Relaxed surfaces of ScZn2 (P6/mmm)

Miller indices refer to the conventional cell with roughly a = 4.4 Å, c = 3.2 Å. A slab's termination, or an adsorbate's site, needn't be the most stable one. Unless it was free, the lattice is the bulk crystal's, which may come from another functional.

A (10-11) slab (4 Sc and 8 Zn atoms), relaxed in RPBE:
12
Lattice="4.4106 0 0 2.2053 5.0091 0 0 0 23.137" pbc="T T F"
Zn 2.205 0.18 7.698
Sc 4.411 2.093 7.863
Zn 2.205 4.129 8.315
Zn 2.205 2.022 9.76
Sc 4.411 4.019 10.453
Zn 4.411 1.045 10.596
Zn 2.205 4.428 12.541
Sc 2.205 1.455 12.684
Zn 4.411 3.451 13.377
Zn 4.411 1.345 14.822
Sc 2.205 3.38 15.274
Zn 2.205 0.284 15.439

A (10-11) slab with Cl added as an adsorbate (1 Cl, 12 Sc and 24 Zn atoms), relaxed in RPBE with the first 18 atoms held:
37
Lattice="6.6159 5.0091 0 -6.6159 5.0091 0 0 0 23.137" pbc="T T F"
Zn -4.411 5.189 6.448
Zn 0 5.189 6.448
Zn 4.411 5.189 6.448
Sc 0 2.093 6.613
Sc -2.205 7.102 6.613
Sc 2.205 7.102 6.613
Zn -2.205 4.129 7.065
Zn 2.205 4.129 7.065
Zn 0 9.138 7.065
Zn -2.205 2.022 8.51
Zn 2.205 2.022 8.51
Zn 0 7.032 8.51
Sc -4.411 4.019 9.203
Sc 0 4.019 9.203
Sc 4.411 4.019 9.203
Zn 0 1.045 9.346
Zn -2.205 6.054 9.346
Zn 2.205 6.054 9.346
Zn -2.205 4.395 11.265
Zn 2.19 4.424 11.293
Zn 0.015 9.433 11.293
Sc -4.397 6.473 11.438
Sc -0.014 6.473 11.438
Sc 4.411 6.427 11.463
Zn -4.429 3.427 12.129
Zn 0.018 3.427 12.129
Zn 4.411 3.47 12.099
Zn -2.205 6.236 13.413
Zn 0.056 1.386 13.616
Zn 2.15 6.395 13.616
Sc -2.205 3.407 14.02
Sc 2.355 3.379 14.135
Zn 4.411 5.477 14.128
Sc -0.15 8.388 14.135
Zn -4.436 5.228 14.17
Zn 0.026 5.228 14.17
Cl 4.411 3.567 15.909

A (10-11) slab with Cl added as an adsorbate (1 Cl, 12 Sc and 24 Zn atoms), relaxed in RPBE with the first 18 atoms held:
37
Lattice="6.6159 5.0091 0 -6.6159 5.0091 0 0 0 23.137" pbc="T T F"
Zn -4.411 5.189 6.448
Zn 0 5.189 6.448
Zn 4.411 5.189 6.448
Sc 0 2.093 6.613
Sc -2.205 7.102 6.613
Sc 2.205 7.102 6.613
Zn -2.205 4.129 7.065
Zn 2.205 4.129 7.065
Zn 0 9.138 7.065
Zn -2.205 2.022 8.51
Zn 2.205 2.022 8.51
Zn 0 7.032 8.51
Sc -4.411 4.019 9.203
Sc 0 4.019 9.203
Sc 4.411 4.019 9.203
Zn 0 1.045 9.346
Zn -2.205 6.054 9.346
Zn 2.205 6.054 9.346
Zn -2.205 4.429 11.295
Zn 2.205 4.438 11.294
Zn 0 9.447 11.294
Sc -4.422 6.483 11.413
Sc 0.011 6.483 11.413
Sc 4.411 6.498 11.442
Zn 4.411 3.438 12.104
Zn -4.393 3.467 12.159
Zn -0.018 3.467 12.159
Zn -0.012 1.314 13.509
Zn 2.218 6.323 13.509
Zn -2.205 6.358 13.546
Sc 2.194 3.368 14.026
Sc 0.012 8.377 14.026
Zn -4.421 5.32 14.135
Zn 0.01 5.32 14.135
Zn 4.411 5.244 14.157
Sc -2.205 3.374 14.319
Cl -2.205 3.175 16.644

A (10-11) slab with OH added as an adsorbate (1 H, 1 O, 12 Sc and 24 Zn atoms), relaxed in RPBE with the first 18 atoms held:
38
Lattice="6.6159 5.0091 0 -6.6159 5.0091 0 0 0 23.137" pbc="T T F"
Zn -4.411 5.189 6.448
Zn 0 5.189 6.448
Zn 4.411 5.189 6.448
Sc 0 2.093 6.613
Sc -2.205 7.102 6.613
Sc 2.205 7.102 6.613
Zn -2.205 4.129 7.065
Zn 2.205 4.129 7.065
Zn 0 9.138 7.065
Zn -2.205 2.022 8.51
Zn 2.205 2.022 8.51
Zn 0 7.032 8.51
Sc -4.411 4.019 9.203
Sc 0 4.019 9.203
Sc 4.411 4.019 9.203
Zn 0 1.045 9.346
Zn -2.205 6.054 9.346
Zn 2.205 6.054 9.346
Zn -2.206 4.436 11.293
Zn 2.206 4.424 11.289
Zn 0.001 9.445 11.293
Sc -4.41 6.498 11.448
Sc -0.014 6.48 11.41
Sc 4.425 6.48 11.41
Zn -4.41 3.426 12.093
Zn 0.023 3.465 12.161
Zn 4.389 3.465 12.16
Zn 0.015 1.307 13.516
Zn -2.219 6.316 13.516
Zn 2.206 6.36 13.564
Sc -2.192 3.36 14.013
Sc -0.012 8.369 14.012
Zn -0.012 5.321 14.141
Zn 4.424 5.32 14.141
Zn -4.41 5.222 14.162
Sc 2.206 3.365 14.395
O 2.204 3.2 16.258
H 2.194 3.262 17.218

A (10-11) slab with OH added as an adsorbate (1 H, 1 O, 12 Sc and 24 Zn atoms), relaxed in RPBE with the first 18 atoms held:
38
Lattice="6.6159 5.0091 0 -6.6159 5.0091 0 0 0 23.137" pbc="T T F"
Zn -4.411 5.189 6.448
Zn 0 5.189 6.448
Zn 4.411 5.189 6.448
Sc 0 2.093 6.613
Sc -2.205 7.102 6.613
Sc 2.205 7.102 6.613
Zn -2.205 4.129 7.065
Zn 2.205 4.129 7.065
Zn 0 9.138 7.065
Zn -2.205 2.022 8.51
Zn 2.205 2.022 8.51
Zn 0 7.032 8.51
Sc -4.411 4.019 9.203
Sc 0 4.019 9.203
Sc 4.411 4.019 9.203
Zn 0 1.045 9.346
Zn -2.205 6.054 9.346
Zn 2.205 6.054 9.346
Zn -2.218 4.426 11.303
Zn 2.22 4.426 11.303
Zn 0.001 9.387 11.262
Sc -4.417 6.464 11.442
Sc 4.419 6.464 11.442
Sc 0.002 6.422 11.457
Zn 0.001 3.422 12.025
Zn -4.381 3.422 12.137
Zn 4.384 3.421 12.136
Zn 0.001 1.171 13.393
Zn -2.273 6.406 13.643
Zn 2.277 6.406 13.643
Sc 0.003 8.409 14.022
Sc -1.916 3.385 14.145
Sc 1.92 3.385 14.144
Zn -4.365 5.203 14.203
Zn 4.368 5.201 14.202
Zn 0.002 5.56 14.184
O 0.003 3.595 15.322
H 0.004 3.744 16.284

A (10-11) slab (12 Sc and 24 Zn atoms), relaxed in RPBE with the first 18 atoms held:
36
Lattice="6.6159 5.0091 0 -6.6159 5.0091 0 0 0 23.137" pbc="T T F"
Zn -4.411 5.189 6.448
Zn 0 5.189 6.448
Zn 4.411 5.189 6.448
Sc 0 2.093 6.613
Sc -2.205 7.102 6.613
Sc 2.205 7.102 6.613
Zn -2.205 4.129 7.065
Zn 2.205 4.129 7.065
Zn 0 9.138 7.065
Zn -2.205 2.022 8.51
Zn 2.205 2.022 8.51
Zn 0 7.032 8.51
Sc -4.411 4.019 9.203
Sc 0 4.019 9.203
Sc 4.411 4.019 9.203
Zn 0 1.045 9.346
Zn -2.205 6.054 9.346
Zn 2.205 6.054 9.346
Zn -2.205 4.432 11.293
Zn 2.206 4.433 11.294
Zn 0 9.441 11.292
Sc -4.41 6.472 11.433
Sc 0 6.47 11.433
Sc 4.411 6.471 11.433
Zn -4.41 3.455 12.13
Zn 0 3.455 12.13
Zn 4.411 3.455 12.129
Zn 0 1.345 13.573
Zn -2.205 6.355 13.574
Zn 2.206 6.356 13.575
Sc -2.204 3.379 14.028
Sc 2.206 3.379 14.029
Sc 0 8.388 14.028
Zn -4.41 5.296 14.188
Zn 0 5.296 14.189
Zn 4.411 5.295 14.189
